Relaxed crystal structures

NiGeP (P21/c), relaxed in r2SCAN:
{"group": "P2_1/c", "cell": {"a": 5.874, "b": 5.784, "c": 5.875, "beta": 119.97}, "sites": [["Ni", "4e", 0.2251, 0.0132, 0.4936], ["Ge", "4e", 0.3382, 0.6333, 0.6784], ["P", "4e", 0.1588, 0.1293, 0.8201]]}
